Relaxed structures: Pm-3m HfRu(110) on Fm-3m CdF2(111)

4 cells of HfRu(110) on 5 of CdF2(111), with [001] along [1-21]; the film is strained by +4.4% and +2.3% in the plane and −2.8% along its normal. The learned potential PET-MAD placed the film on the substrate, for up to three pairs of terminations. DFT then relaxed up to 6 Å on each side of the interface, with the rest of the substrate held and the rest of the film rigid, and the same atoms of each slab alone.

The interface (30 Cd, 60 F, 24 Hf and 24 Ru atoms), relaxed in r2SCAN+rVV10:
138
Lattice="0 6.5872 0 -9.5078 -3.2936 0 0 0 44.8" pbc="T T F"
F -9.506 -3.29 7.193
F -7.605 0.004 7.193
F -3.802 0.004 7.193
F -5.703 3.297 7.193
F -1.9 3.297 7.193
Cd -7.603 -2.194 7.971
Cd -9.504 1.1 7.971
Cd -5.701 1.1 7.971
Cd -1.898 1.1 7.971
Cd -3.8 4.394 7.971
F -9.506 -1.096 8.767
F -5.703 -1.096 8.767
F -7.604 2.197 8.767
F -3.801 2.197 8.767
F -1.899 5.491 8.767
F -7.605 -2.195 10.31
F -9.507 1.099 10.31
F -5.704 1.099 10.31
F -1.9 1.099 10.31
F -3.802 4.393 10.31
Cd -5.704 -1.098 11.073
Cd -7.606 2.196 11.073
Cd -3.803 2.196 11.073
Cd 0.001 2.196 11.073
Cd -1.901 5.489 11.073
F -7.607 0 11.856
F -3.803 0 11.856
F 0 0 11.856
F -5.705 3.293 11.856
F -1.902 3.293 11.856
F -5.705 -1.098 13.395
F -7.606 2.196 13.395
F -3.803 2.196 13.395
F 0 2.196 13.395
F -1.902 5.489 13.395
Cd -7.606 0 14.171
Cd -3.803 0 14.171
Cd 0 0 14.171
Cd -5.705 3.294 14.171
Cd -1.902 3.294 14.171
F -7.606 -2.196 14.947
F -5.705 1.098 14.947
F -1.902 1.098 14.947
F -3.803 4.391 14.947
F 0 4.391 14.947
F -7.606 0 16.5
F -3.803 0 16.5
F 0 0 16.5
F -5.705 3.294 16.5
F -1.902 3.294 16.5
Cd -7.606 -2.196 17.276
Cd -5.705 1.098 17.276
Cd -1.902 1.098 17.276
Cd -3.803 4.391 17.276
Cd 0 4.391 17.276
F -5.705 -1.098 18.053
F -7.606 2.196 18.053
F -3.803 2.196 18.053
F 0 2.196 18.053
F -1.902 5.489 18.053
F -5.666 1.126 19.616
F -3.897 4.333 19.648
F -0.012 4.586 19.64
F -7.651 -2.257 19.669
F -1.744 1.007 19.691
Cd -9.464 -0.97 20.226
Cd -5.654 -1.137 20.438
Cd -7.529 2.218 20.369
Cd -3.857 2.152 20.428
Cd -1.985 5.494 20.384
F -1.923 3.29 20.915
F -7.529 -0.002 20.971
F -3.76 0.019 21.204
F -5.812 3.278 21.486
F -8.75 2.02 22.231
F -9.448 -1.447 22.358
F -5.638 -0.872 22.755
F -3.727 2.222 22.781
F -1.941 5.398 22.764
Cd -1.689 3.197 23.082
Cd -7.751 -0.027 23.16
Cd -3.685 -0.012 23.808
Cd -5.379 3.543 23.849
Cd -9.427 2.956 24.135
F -7.026 1.814 24.218
F -7.565 -1.909 24.327
F -1.69 1.385 24.328
F -0.041 3.646 24.478
F -2.707 3.442 25.227
F -6.092 -0.119 25.295
Hf -6.909 1.649 26.346
Hf -7.021 -1.744 26.386
Hf -2.055 1.545 26.385
Ru -4.313 -0.044 26.563
Ru -4.614 3.311 26.567
Hf -2.073 4.982 26.551
Ru -9.146 0.007 26.752
Ru -9.257 3.212 26.782
Hf -4.503 1.628 28.643
Ru -6.834 -0.027 28.73
Ru -2.146 -0.008 28.745
Ru -6.857 3.265 28.727
Ru -2.166 3.268 28.712
Hf -4.531 4.916 28.672
Hf -9.258 -1.654 28.757
Hf -9.218 1.601 28.773
Hf -6.862 -1.674 30.925
Hf -6.846 1.626 30.928
Hf -2.148 1.62 30.931
Hf -2.144 4.92 30.929
Ru -9.256 -0.027 30.981
Ru -4.504 -0.02 30.954
Ru -9.258 3.272 30.984
Ru -4.492 3.27 30.951
Hf -9.255 -1.67 33.146
Ru -6.878 -0.023 33.146
Ru -2.124 -0.023 33.146
Hf -9.255 1.623 33.146
Hf -4.501 1.623 33.146
Ru -6.878 3.27 33.146
Ru -2.124 3.27 33.146
Hf -4.501 4.917 33.146
Hf -6.877 -1.669 35.417
Ru -9.254 -0.024 35.384
Ru -4.5 -0.024 35.384
Hf -6.877 1.624 35.417
Hf -2.123 1.624 35.417
Ru -9.254 3.269 35.384
Ru -4.5 3.269 35.384
Hf -2.123 4.918 35.417
Ru -6.876 -0.024 37.431
Ru -2.122 -0.024 37.431
Ru -6.876 3.269 37.431
Ru -2.122 3.269 37.431
Hf -9.254 -1.67 37.592
Hf -9.254 1.624 37.592
Hf -4.5 1.624 37.592
Hf -4.5 4.917 37.592

The strained slab of Pm-3m HfRu(110) alone (24 Hf and 24 Ru atoms), relaxed in r2SCAN+rVV10:
48
Lattice="0 6.5872 0 -9.5078 -3.2936 0 0 0 25.6" pbc="T T F"
Hf -6.857 -1.668 7.295
Hf -6.857 1.628 7.295
Hf -2.105 1.627 7.295
Hf -2.105 4.921 7.295
Ru -9.238 -0.019 7.423
Ru -4.48 -0.019 7.423
Ru -9.236 3.275 7.423
Ru -4.485 3.275 7.423
Hf -9.236 -1.666 9.459
Ru -6.858 -0.018 9.482
Ru -2.104 -0.018 9.483
Hf -9.235 1.628 9.46
Hf -4.481 1.628 9.46
Ru -6.858 3.275 9.483
Ru -2.105 3.275 9.483
Hf -4.482 4.922 9.461
Hf -6.859 -1.664 11.701
Ru -9.235 -0.018 11.717
Ru -4.481 -0.018 11.717
Hf -6.858 1.629 11.701
Hf -2.104 1.629 11.701
Ru -9.235 3.276 11.717
Ru -4.481 3.276 11.717
Hf -2.104 4.923 11.701
Hf -9.235 -1.664 13.905
Ru -6.858 -0.017 13.905
Ru -2.104 -0.017 13.905
Hf -9.235 1.63 13.905
Hf -4.481 1.63 13.905
Ru -6.858 3.276 13.905
Ru -2.104 3.276 13.905
Hf -4.481 4.923 13.905
Ru -9.234 -0.018 16.143
Ru -4.48 -0.018 16.143
Ru -9.234 3.275 16.143
Ru -4.48 3.275 16.143
Hf -6.857 -1.663 16.176
Hf -6.857 1.63 16.176
Hf -2.103 1.63 16.176
Hf -2.103 4.924 16.176
Ru -6.856 -0.018 18.19
Ru -2.102 -0.018 18.19
Ru -6.856 3.276 18.19
Ru -2.102 3.275 18.19
Hf -9.235 -1.664 18.351
Hf -9.235 1.63 18.351
Hf -4.481 1.63 18.351
Hf -4.481 4.924 18.351
